Relaxed structures: P-31m BaSb2O6(10-12) on Fd-3m Si(100)

1 cell of BaSb2O6(10-12) on 4 of Si(100), with [1-210] along [001]; the film is strained by +2.2% and +0.1% in the plane and −1.0% along its normal. The learned potential PET-MAD placed the film on the substrate, for up to three pairs of terminations. DFT then relaxed up to 6 Å on each side of the interface, with the rest of the substrate held and the rest of the film rigid, and the same atoms of each slab alone.

The strained slab of P-31m BaSb2O6(10-12) alone (8 Ba, 48 O and 16 Sb atoms), relaxed in r2SCAN+rVV10:
72
Lattice="3.8403 3.8403 0 -7.6806 7.6806 0 0 0 33.6" pbc="T T F"
O 2.092 2.288 7.273
O -2.3 8.907 7.471
Sb -3.908 9.842 8.03
O -2.619 6.064 8.254
Ba 1.132 4.592 8.491
O -0.043 7.277 8.81
O -7.566 7.708 8.76
Sb -1.981 7.724 9.107
O -3.79 8.614 9.543
O -1.194 3.987 9.732
Sb -2.991 4.927 9.831
O -4.924 5.346 10.157
O -2.312 6.597 10.732
O 2.044 5.238 10.762
Ba -5.953 7.771 10.817
O 0.787 2.709 11.26
Sb -1.159 3.13 11.55
O -2.928 4.004 11.626
O -4.25 10.925 12.243
Sb 1.655 4.148 12.381
O -0.278 4.572 12.638
O -1.56 2.038 13.191
Ba -1.245 7.063 13.176
O -4.77 8.251 13.158
O -2.221 9.536 13.718
Sb -4.16 9.98 13.986
O 1.738 3.205 14.123
O -3.39 6.248 14.646
Sb -5.174 7.152 14.781
O -7.113 7.595 15.052
Ba -0.406 2.383 15.593
O -0.09 7.412 15.575
O -4.561 8.879 15.609
O -1.382 4.856 16.135
Sb -3.32 5.3 16.403
O -5.103 6.206 16.54
O 1.29 5.408 17.063
Sb -0.494 6.312 17.199
O -2.433 6.756 17.469
O 0.75 2.732 17.992
O -3.721 4.199 18.026
Ba -3.406 9.224 18.01
O 3.298 4.016 18.553
Sb 1.36 4.46 18.82
O -0.423 5.366 18.958
O -5.551 8.409 19.48
Sb 0.345 1.633 19.616
O -1.593 2.075 19.886
O 0.959 3.359 20.443
Ba -2.566 4.544 20.427
O -2.251 9.573 20.41
O -3.542 7.017 20.97
Sb -5.472 7.461 21.224
O 0.43 0.682 21.363
O -0.884 7.599 21.98
Sb -2.656 8.472 22.05
O -4.601 8.908 22.334
Ba 2.135 3.839 22.796
O -5.849 6.364 22.846
O -1.507 5.004 22.881
O 1.109 6.256 23.455
Sb -0.83 6.677 23.784
O -2.631 7.615 23.872
O -0.021 2.993 24.077
Sb -1.837 3.874 24.513
O -3.778 4.334 24.802
O 3.764 3.889 24.853
Ba -4.961 7.005 25.109
O -1.192 5.535 25.366
Sb 0.106 1.757 25.585
O -1.52 2.671 26.141
O -5.888 9.297 26.342
